Relaxed surfaces of ThOSe (P4/nmm)

Miller indices refer to the conventional cell with roughly a = 4.0 Å, c = 7.0 Å. A slab's termination, or an adsorbate's site, needn't be the most stable one. Unless it was free, the lattice is the bulk crystal's, which may come from another functional.

A (100) slab (8 O, 8 Se and 8 Th atoms), relaxed in r2SCAN+rVV10:
24
Lattice="4.0298 0 0 0 7.0392 0 0 0 29.7243" pbc="T T F"
Se 1.007 2.493 7.717
O 3.022 6.517 7.813
Th 1.007 5.513 8.069
Th 3.022 1.319 9.658
O 1.007 6.979 9.784
Se 3.022 4.377 9.992
Se 1.007 2.478 11.798
O 3.022 7.01 11.822
Th 1.007 5.726 11.912
Th 3.022 1.327 13.81
Se 3.022 4.481 13.876
O 1.007 7.034 13.871
Se 1.007 2.558 15.848
O 3.022 0.006 15.853
Th 1.007 5.712 15.914
Th 3.022 1.313 17.813
O 1.007 0.029 17.902
Se 3.022 4.561 17.927
Se 1.007 2.662 19.733
O 3.022 0.061 19.94
Th 1.007 5.72 20.067
Th 3.022 1.526 21.656
O 1.007 0.522 21.912
Se 3.022 4.546 22.007

A (100) slab (12 O, 12 Se and 12 Th atoms), relaxed in r2SCAN+rVV10 with the first 12 atoms held:
36
Lattice="4.0298 0 0 0 7.0392 0 0 0 37.784" pbc="T T F"
O 3.022 0 15.87
Se 1.007 2.548 15.87
Th 1.007 5.715 15.87
O 1.007 0 17.885
Th 3.022 1.325 17.885
Se 3.022 4.491 17.885
O 3.022 0 19.899
Se 1.007 2.548 19.899
Th 1.007 5.715 19.899
O 1.007 0 21.914
Th 3.022 1.325 21.914
Se 3.022 4.491 21.914
Se 1.007 2.505 7.717
O 3.022 6.529 7.807
Th 1.007 5.527 8.061
Th 3.022 1.334 9.662
O 1.007 6.99 9.78
Se 3.022 4.39 9.986
Se 1.007 2.486 11.803
O 3.022 7.02 11.823
Th 1.007 5.741 11.899
Th 3.022 1.336 13.832
Se 3.022 4.481 13.862
O 1.007 7.038 13.867
O 3.022 0.001 23.917
Se 1.007 2.558 23.922
Th 1.007 5.703 23.952
Th 3.022 1.298 25.885
O 1.007 0.019 25.961
Se 3.022 4.553 25.981
Se 1.007 2.649 27.798
O 3.022 0.049 28.004
Th 1.007 5.705 28.122
Th 3.022 1.512 29.723
O 1.007 0.51 29.977
Se 3.022 4.534 30.067
